Relaxed structures: CaSnO3/PbSn0.75Ti0.25O3 on GdScO3(001)

Each layer is strained to the substrate's lattice, and an alloy is one ordered cell. In a superlattice, the layers' middles were held while the interfaces relaxed.

Bulk PbSn0.75Ti0.25O3, strained in its (001) plane, started from a⁻a⁻c⁺ tilts (PbSn0.75Ti0.25O3), relaxed in r2SCAN:
{"group": "P-1", "cell": {"a": 5.601, "b": 5.601, "c": 8.25, "alpha": 90.15, "beta": 90.37, "gamma": 90.0}, "sites": [["O", "2i", 0.0294, 0.9691, 0.2503], ["O", "2i", 0.1927, 0.3072, 0.0007], ["O", "2i", 0.2349, 0.7221, 0.5186], ["O", "2i", 0.2793, 0.2328, 0.4986], ["O", "2i", 0.3052, 0.8055, 0.981], ["O", "2i", 0.4743, 0.5262, 0.2548], ["Pb", "2i", 0.0095, 0.5055, 0.254], ["Pb", "2i", 0.4934, 0.9906, 0.2584], ["Sn", "1a", 0, 0, 0], ["Sn", "1b", 0, 0, 0.5], ["Sn", "1e", 0.5, 0.5, 0], ["Ti", "1h", 0.5, 0.5, 0.5]]}

Bulk PbSn0.75Ti0.25O3, strained in its (001) plane, started from a⁻a⁻c⁻ tilts (PbSn0.75Ti0.25O3), relaxed in r2SCAN:
{"group": "P-1", "cell": {"a": 5.601, "b": 5.601, "c": 8.25, "alpha": 90.15, "beta": 90.37, "gamma": 90.0}, "sites": [["O", "2i", 0.0294, 0.9692, 0.2503], ["O", "2i", 0.1927, 0.3072, 0.0007], ["O", "2i", 0.2349, 0.7221, 0.5186], ["O", "2i", 0.2793, 0.2328, 0.4986], ["O", "2i", 0.3052, 0.8055, 0.981], ["O", "2i", 0.4743, 0.5261, 0.2548], ["Pb", "2i", 0.0095, 0.5055, 0.254], ["Pb", "2i", 0.4933, 0.9906, 0.2584], ["Sn", "1a", 0, 0, 0], ["Sn", "1b", 0, 0, 0.5], ["Sn", "1e", 0.5, 0.5, 0], ["Ti", "1h", 0.5, 0.5, 0.5]]}

A superlattice of the two layers (11 Ca, 72 O, 13 Pb, 21 Sn and 3 Ti atoms), relaxed in r2SCAN:
120
Lattice="5.601 0 0 0 5.601 0 -0.1726 -0.069 48.5223" pbc="T T T"
Sn 0.036 5.581 0.008
O 4.481 3.942 0.345
O 3.965 1.143 0.37
O 0.561 0.186 1.986
Ca 5.575 2.534 1.954
O 2.281 2.992 1.976
Ca 2.865 5.329 1.955
O 3.925 1.115 3.521
O 4.503 3.917 3.518
Sn 2.82 2.795 3.949
Sn 0.005 -0.005 3.955
O 1.129 1.668 4.367
O 1.692 4.467 4.37
Ca 2.739 0.268 5.92
O 3.383 2.588 5.923
Ca 0.073 3.068 5.916
O 5.029 5.388 5.923
O 1.119 1.673 7.471
O 1.682 4.473 7.471
Sn 0 0 7.895
Sn 2.8 2.8 7.895
O 3.919 1.128 8.319
O 4.482 3.928 8.319
O 0.574 0.209 9.868
Ca 5.538 2.53 9.868
O 2.226 3.01 9.868
Ca 2.864 5.331 9.868
O 3.919 1.128 11.418
O 4.482 3.928 11.418
Sn 0 0 11.842
Sn 2.801 2.8 11.842
O 1.119 1.673 12.266
O 1.682 4.473 12.266
Ca 2.737 0.27 13.816
O 3.375 2.591 13.816
Ca 0.063 3.071 13.816
O 5.027 5.392 13.816
O 1.117 1.672 15.351
O 1.68 4.479 15.374
Sn -0.008 0.009 15.785
Sn 2.796 2.799 15.785
O 3.91 1.127 16.209
O 4.475 3.935 16.22
Ca 2.845 5.322 17.749
O 0.554 0.226 17.755
Ca 5.525 2.56 17.789
O 2.222 2.996 17.752
O 3.902 1.152 19.312
O 4.422 3.969 19.343
Sn -0.02 0.021 19.719
Sn 2.759 2.787 19.735
O 1.026 1.744 20.12
O 1.623 4.459 20.054
Pb 2.76 0.115 21.763
O 3.262 2.794 21.753
Ca 0.012 3.057 21.799
O 5.206 5.44 21.753
O 1.072 1.717 23.518
O 1.602 4.433 23.519
Sn -0.033 0.033 23.788
Sn 2.79 2.814 23.797
O 4.481 3.916 23.992
O 3.899 1.138 24.085
O 0.254 5.522 25.845
Pb -0.04 2.829 25.878
O 2.542 2.812 25.895
Pb 2.776 0.03 25.977
O 4.187 1.451 27.719
O 4.102 4.18 27.822
Sn -0.022 -0.016 27.901
Ti 2.735 2.792 27.885
O 1.496 1.322 27.993
O 1.353 4.081 28.082
Pb 2.792 0.054 29.907
O 2.949 2.641 29.932
Pb 5.468 2.767 29.931
O 5.36 0.109 29.961
O 1.644 4.486 31.866
Sn -0.066 -0.027 32.023
O 1.013 1.694 32.028
Sn 2.734 2.774 32.023
O 4.455 3.854 32.017
O 3.824 1.062 32.18
Pb -0.026 2.799 34.118
O 2.577 2.915 34.125
O 0.085 5.396 34.088
Pb 2.683 5.516 34.155
O 4.194 1.52 35.994
Sn -0.093 -0.037 36.148
O 1.472 1.267 36.136
Ti 2.708 2.763 36.148
O 3.943 4.26 36.159
O 1.222 4.007 36.301
Pb 2.732 0.011 38.141
O 5.33 0.131 38.208
O 2.838 2.612 38.17
Pb 5.442 2.727 38.177
O 1.589 4.466 40.121
O 0.939 1.687 40.229
Sn -0.122 -0.048 40.275
Sn 2.674 2.744 40.273
O 4.387 3.843 40.316
O 3.762 1.037 40.422
O 0.094 5.523 42.341
Pb -0.056 2.699 42.37
O 2.437 2.856 42.367
Pb 2.628 5.426 42.386
O 3.979 1.368 44.218
O 4.023 4.113 44.258
Sn 5.442 -0.055 44.405
Ti 2.696 2.732 44.416
O 1.211 1.462 44.53
O 1.331 4.183 44.577
Pb -0.105 2.699 46.383
O 2.897 2.761 46.413
Pb 2.636 5.475 46.363
O 5.16 0.017 46.466
O 1.57 4.443 48.246
O 0.923 1.652 48.264
Sn 2.641 2.705 48.509
